Relaxed crystal structures

ZrPdH3 (Cmcm), relaxed in r2SCAN:
{"group": "Cmcm", "cell": {"a": 3.517, "b": 11.075, "c": 4.648}, "sites": [["Zr", "4c", 0, 0.1505, 0.25], ["Pd", "4c", 0, 0.4326, 0.25], ["H", "4c", 0, 0.9405, 0.25], ["H", "8f", 0, 0.3054, 0.5172]]}

Sc2NH3 (P-3m1), relaxed in r2SCAN:
{"group": "P-3m1", "cell": {"a": 3.256, "c": 5.286}, "sites": [["Sc", "2d", "1/3", "2/3", 0.2425], ["N", "1a", 0, 0, 0], ["H", "2d", "1/3", "2/3", 0.636], ["H", "1b", 0, 0, 0.5]]}

Ti3NH4 (R-3m), relaxed in r2SCAN:
{"group": "R-3m", "cell": {"a": 3.056, "c": 45.482}, "sites": [["Ti", "6c", 0, 0, 0.3037], ["Ti", "6c", 0, 0, 0.4132], ["Ti", "6c", 0, 0, 0.1954], ["N", "6c", 0, 0, 0.0549], ["H", "6c", 0, 0, 0.3457], ["H", "6c", 0, 0, 0.4564], ["H", "6c", 0, 0, 0.2365], ["H", "6c", 0, 0, 0.1529]]}

Ti3NH4 (R-3m), relaxed in r2SCAN:
{"group": "R-3m", "cell": {"a": 3.025, "c": 46.376}, "sites": [["Ti", "3a", 0, 0, 0], ["Ti", "6c", 0, 0, 0.2816], ["Ti", "6c", 0, 0, 0.1093], ["Ti", "3b", 0, 0, 0.5], ["N", "6c", 0, 0, 0.3596], ["H", "6c", 0, 0, 0.2393], ["H", "6c", 0, 0, 0.0684], ["H", "6c", 0, 0, 0.1514], ["H", "6c", 0, 0, 0.4581]]}
